Relaxed structures from a DFT study of a stack of α-In2Se3 (fourfold side up), α-In2Se3 (fourfold side down) and α-In2Se3 (fourfold side down) (bottom to top) in AcBbA BcCaB CaAbC stacking; sites lettered from the bottom, anions in capitals

They can include metastable forms, forms that only their symmetry keeps from distorting, and reference structures, such as a clean host or a free molecule. Many lattices were held, and may come from another functional.

A free-standing sheet (6 In and 9 Se atoms), relaxed in r2SCAN+rVV10:
15
Lattice="3.4881 -2.0138 0 3.4881 2.0138 0 0 0 41" pbc="T T F"
Se 0 0 7.27
In 4.651 0 8.583
Se 2.325 0 10.27
In 2.325 0 12.779
Se 0 0 14.023
Se 2.325 0 17.151
In 4.651 0 18.388
Se 4.651 0 20.902
In 0 0 22.579
Se 2.325 0 23.9
Se 4.651 0 26.958
In 0 0 28.194
Se 0 0 30.709
In 2.325 0 32.391
Se 4.651 0 33.711

A free-standing sheet (2 In and 3 Se atoms), relaxed in r2SCAN+rVV10:
5
Lattice="3.4881 -2.0138 0 3.4881 2.0138 0 0 0 41" pbc="T T F"
Se 0 0 17.123
In 2.325 0 18.367
Se 2.325 0 20.876
In 4.651 0 22.563
Se 0 0 23.877

A free-standing sheet (6 In and 9 Se atoms), relaxed in rev-vdW-DF2:
15
Lattice="3.5131 -2.0283 0 3.5131 2.0283 0 0 0 41" pbc="T T F"
Se 0 0 7.278
In 4.684 0 8.614
Se 2.342 0 10.298
In 2.342 0 12.837
Se 0 0 14.107
Se 2.342 0 17.129
In 4.684 0 18.389
Se 4.684 0 20.936
In 0 0 22.607
Se 2.342 0 23.954
Se 4.684 0 26.858
In 0 0 28.119
Se 0 0 30.665
In 2.342 0 32.345
Se 4.684 0 33.688

A free-standing sheet (2 In and 3 Se atoms), relaxed in rev-vdW-DF2:
5
Lattice="3.5131 -2.0283 0 3.5131 2.0283 0 0 0 41" pbc="T T F"
Se 0 0 17.087
In 2.342 0 18.354
Se 2.342 0 20.893
In 4.684 0 22.576
Se 0 0 23.913

A free-standing sheet (6 In and 9 Se atoms), relaxed in optB86b-vdW:
15
Lattice="3.505 -2.0236 0 3.505 2.0236 0 0 0 41" pbc="T T F"
Se 0 0 7.273
In 4.673 0 8.612
Se 2.337 0 10.296
In 2.337 0 12.832
Se 0 0 14.105
Se 2.337 0 17.125
In 4.673 0 18.389
Se 4.673 0 20.932
In 0 0 22.604
Se 2.337 0 23.953
Se 4.673 0 26.862
In 0 0 28.126
Se 0 0 30.67
In 2.337 0 32.349
Se 4.673 0 33.695

A free-standing sheet (2 In and 3 Se atoms), relaxed in optB86b-vdW:
5
Lattice="3.505 -2.0236 0 3.505 2.0236 0 0 0 41" pbc="T T F"
Se 0 0 17.086
In 2.337 0 18.356
Se 2.337 0 20.892
In 4.673 0 22.576
Se 0 0 23.914

A free-standing sheet (6 In and 9 Se atoms), relaxed in LDA:
15
Lattice="3.4482 -1.9908 0 3.4482 1.9908 0 0 0 41" pbc="T T F"
Se 0 0 7.596
In 4.598 0 8.91
Se 2.299 0 10.557
In 2.299 0 13.056
Se 0 0 14.307
Se 2.299 0 17.189
In 4.598 0 18.432
Se 4.598 0 20.939
In 0 0 22.574
Se 2.299 0 23.903
Se 4.598 0 26.652
In 0 0 27.896
Se 0 0 30.402
In 2.299 0 32.043
Se 4.598 0 33.365
